Relaxed structures from a DFT study of HfCl4 adsorbed on bare Co(0001)

They can include metastable forms and reference structures, such as a clean host or a free molecule. Learned potentials proposed many of the starting structures, and made any amorphous part.

A slab (Cl4Co64Hf, net moment 115.2 μB), relaxed in r2SCAN+rVV10 with the first 32 atoms held:
69
Lattice="9.8533 0 0 -4.9267 8.5332 0 0 0 27" pbc="T T F"
Co 0 1.422 5
Co 2.463 1.422 5
Co 4.927 1.422 5
Co 7.39 1.422 5
Co -1.232 3.555 5
Co 1.232 3.555 5
Co 3.695 3.555 5
Co 6.158 3.555 5
Co -2.463 5.689 5
Co 0 5.689 5
Co 2.463 5.689 5
Co 4.927 5.689 5
Co -3.695 7.822 5
Co -1.232 7.822 5
Co 1.232 7.822 5
Co 3.695 7.822 5
Co 1.232 0.711 7.001
Co 3.695 0.711 7.001
Co 6.158 0.711 7.001
Co 8.622 0.711 7.001
Co 0 2.844 7.001
Co 2.463 2.844 7.001
Co 4.927 2.844 7.001
Co 7.39 2.844 7.001
Co -1.232 4.978 7.001
Co 1.232 4.978 7.001
Co 3.695 4.978 7.001
Co 6.158 4.978 7.001
Co -2.463 7.111 7.001
Co 0 7.111 7.001
Co 2.463 7.111 7.001
Co 4.927 7.111 7.001
Co 7.362 1.386 9.019
Co -1.236 3.599 9.026
Co 6.07 3.62 9.023
Co 2.422 5.712 9.038
Co -3.737 7.846 9.05
Co 2.423 1.439 9.054
Co -0.065 1.454 9.094
Co 4.898 1.453 9.097
Co 1.194 3.57 9.072
Co 3.649 3.574 9.069
Co -2.507 5.687 9.094
Co -0.046 5.72 9.072
Co 4.894 5.72 9.089
Co -1.278 7.849 9.053
Co 1.184 7.843 9.069
Co 3.665 7.849 9.09
Co 7.333 2.851 10.768
Co 1.188 0.737 10.967
Co 3.637 0.716 11.004
Co 6.122 0.727 11.045
Co 2.427 2.855 10.966
Co 4.886 2.862 11.046
Co -1.246 4.987 11.048
Co 1.215 5.006 10.974
Co 3.657 4.996 10.971
Co -2.496 7.119 10.967
Co -0.042 7.132 10.968
Co 2.426 7.126 10.97
Co 4.904 7.137 10.982
Co 8.577 0.735 11.127
Co -0.031 2.884 11.051
Co 6.121 4.985 11.127
Hf 7.339 2.857 13.078
Cl 5.122 1.577 13.191
Cl -0.363 4.105 13.299
Cl 8.48 0.777 13.667
Cl 6.105 4.888 13.66

A slab (Cl4Co64Hf, net moment 115.1 μB), relaxed in r2SCAN+rVV10 with the first 32 atoms held:
69
Lattice="9.8533 0 0 -4.9267 8.5332 0 0 0 27" pbc="T T F"
Co 0 1.422 5
Co 2.463 1.422 5
Co 4.927 1.422 5
Co 7.39 1.422 5
Co -1.232 3.555 5
Co 1.232 3.555 5
Co 3.695 3.555 5
Co 6.158 3.555 5
Co -2.463 5.689 5
Co 0 5.689 5
Co 2.463 5.689 5
Co 4.927 5.689 5
Co -3.695 7.822 5
Co -1.232 7.822 5
Co 1.232 7.822 5
Co 3.695 7.822 5
Co 1.232 0.711 7.001
Co 3.695 0.711 7.001
Co 6.158 0.711 7.001
Co 8.622 0.711 7.001
Co 0 2.844 7.001
Co 2.463 2.844 7.001
Co 4.927 2.844 7.001
Co 7.39 2.844 7.001
Co -1.232 4.978 7.001
Co 1.232 4.978 7.001
Co 3.695 4.978 7.001
Co 6.158 4.978 7.001
Co -2.463 7.111 7.001
Co 0 7.111 7.001
Co 2.463 7.111 7.001
Co 4.927 7.111 7.001
Co 7.348 1.448 9.049
Co -1.28 3.584 9.04
Co -0.043 5.714 9.049
Co -0.04 1.439 9.055
Co 2.417 1.45 9.068
Co 4.889 1.449 9.055
Co 1.198 3.583 9.056
Co 3.654 3.566 9.075
Co 6.105 3.586 9.08
Co -2.516 5.721 9.08
Co 2.427 5.718 9.056
Co 4.891 5.71 9.104
Co -1.272 7.843 9.056
Co 1.195 7.845 9.058
Co 3.652 7.84 9.055
Co -3.723 7.854 9.075
Co -0.046 2.872 10.949
Co 3.676 0.724 10.956
Co 6.126 0.718 10.973
Co 8.569 0.736 10.962
Co 1.183 0.78 11.022
Co 4.89 2.843 11.012
Co 2.381 2.855 11.023
Co 7.365 2.851 10.968
Co -1.249 4.998 10.967
Co 1.183 5.013 10.963
Co 3.633 5.002 11.043
Co -2.478 7.145 11.013
Co -0.021 7.137 10.973
Co 2.443 7.124 11.007
Co 4.876 7.154 11.042
Co 6.176 4.968 11.06
Cl 3.469 3.598 13.086
Cl -3.819 7.99 13.08
Hf 4.505 5.933 13.262
Cl 6.572 4.738 13.621
Cl 2.978 6.851 14.775

A slab (Cl4Co64Hf, net moment 103 μB), relaxed in rev-vdW-DF2 with the first 32 atoms held:
69
Lattice="9.8918 0 0 -4.9459 8.5665 0 0 0 27.1053" pbc="T T F"
Co 0 1.428 5.019
Co 2.473 1.428 5.019
Co 4.946 1.428 5.019
Co 7.419 1.428 5.019
Co -1.237 3.569 5.019
Co 1.237 3.569 5.019
Co 3.709 3.569 5.019
Co 6.182 3.569 5.019
Co -2.473 5.711 5.019
Co 0 5.711 5.019
Co 2.473 5.711 5.019
Co 4.946 5.711 5.019
Co -3.709 7.853 5.019
Co -1.237 7.853 5.019
Co 1.237 7.853 5.019
Co 3.709 7.853 5.019
Co 1.237 0.714 7.028
Co 3.709 0.714 7.028
Co 6.182 0.714 7.028
Co 8.656 0.714 7.028
Co 0 2.855 7.028
Co 2.473 2.855 7.028
Co 4.946 2.855 7.028
Co 7.419 2.855 7.028
Co -1.237 4.997 7.028
Co 1.237 4.997 7.028
Co 3.709 4.997 7.028
Co 6.182 4.997 7.028
Co -2.473 7.139 7.028
Co 0 7.139 7.028
Co 2.473 7.139 7.028
Co 4.946 7.139 7.028
Co 7.432 1.37 9.033
Co -1.197 3.587 9.019
Co 6.147 3.599 9.032
Co -0.012 1.428 9.098
Co 2.476 1.422 9.063
Co 4.961 1.429 9.076
Co 1.246 3.561 9.071
Co 3.715 3.562 9.074
Co -2.472 5.689 9.099
Co 0.003 5.713 9.07
Co 2.481 5.709 9.061
Co 4.962 5.711 9.089
Co -3.705 7.847 9.064
Co -1.236 7.848 9.064
Co 1.24 7.849 9.073
Co 3.722 7.856 9.088
Co 7.416 2.849 10.793
Co 1.244 0.711 11
Co 3.694 0.703 11
Co 2.474 2.849 10.991
Co 4.94 2.839 11.049
Co 0.01 2.869 11.043
Co -1.217 4.994 11.049
Co 1.264 5.008 11.001
Co 3.709 4.997 10.999
Co -2.47 7.14 11.002
Co -0.002 7.137 10.989
Co 2.477 7.135 11.001
Co 4.955 7.141 11.004
Co 6.169 0.71 11.053
Co 8.656 0.711 11.13
Co 6.182 4.996 11.131
Hf 7.43 2.862 13.088
Cl 5.256 1.596 13.285
Cl -0.299 4.124 13.285
Cl 8.633 0.767 13.598
Cl 6.198 4.942 13.596

A slab (Cl4Co64Hf, net moment 105.2 μB), relaxed in vdW-DF2 with the first 32 atoms held:
69
Lattice="10.2031 0 0 -5.1016 8.8362 0 0 0 27.9585" pbc="T T F"
Co 0 1.472 5.178
Co 2.55 1.472 5.178
Co 5.102 1.472 5.178
Co 7.652 1.472 5.178
Co -1.276 3.681 5.178
Co 1.276 3.681 5.178
Co 3.826 3.681 5.178
Co 6.377 3.681 5.178
Co -2.55 5.891 5.178
Co 0 5.891 5.178
Co 2.55 5.891 5.178
Co 5.102 5.891 5.178
Co -3.826 8.1 5.178
Co -1.276 8.1 5.178
Co 1.276 8.1 5.178
Co 3.826 8.1 5.178
Co 1.276 0.736 7.249
Co 3.826 0.736 7.249
Co 6.377 0.736 7.249
Co 8.928 0.736 7.249
Co 0 2.945 7.249
Co 2.55 2.945 7.249
Co 5.102 2.945 7.249
Co 7.652 2.945 7.249
Co -1.276 5.155 7.249
Co 1.276 5.155 7.249
Co 3.826 5.155 7.249
Co 6.377 5.155 7.249
Co -2.55 7.363 7.249
Co 0 7.363 7.249
Co 2.55 7.363 7.249
Co 5.102 7.363 7.249
Co 7.678 1.436 9.324
Co -1.231 3.678 9.324
Co 6.353 3.696 9.349
Co 0.016 5.891 9.345
Co 2.569 5.88 9.343
Co -1.266 8.094 9.347
Co 1.283 8.086 9.345
Co -0.007 1.477 9.403
Co 2.558 1.466 9.351
Co 5.116 1.482 9.362
Co 1.283 3.664 9.372
Co 3.843 3.667 9.377
Co -2.552 5.874 9.362
Co 5.122 5.883 9.378
Co -3.817 8.097 9.351
Co 3.845 8.101 9.372
Co 7.663 2.94 11.215
Co 1.286 0.73 11.347
Co 3.824 0.72 11.337
Co 6.378 0.716 11.315
Co 2.559 2.934 11.342
Co 3.837 5.149 11.347
Co -1.258 5.164 11.315
Co 1.302 5.161 11.339
Co 2.559 7.337 11.339
Co -2.538 7.373 11.337
Co 0.007 7.359 11.336
Co 5.116 7.362 11.343
Co 6.405 5.161 11.449
Co 8.914 0.714 11.452
Co 5.109 2.918 11.45
Co 0.012 2.968 11.453
Hf 7.691 2.921 13.645
Cl 8.359 0.532 14.058
Cl 5.286 2.313 14.062
Cl -0.103 3.52 14.054
Cl 7.03 5.306 14.072
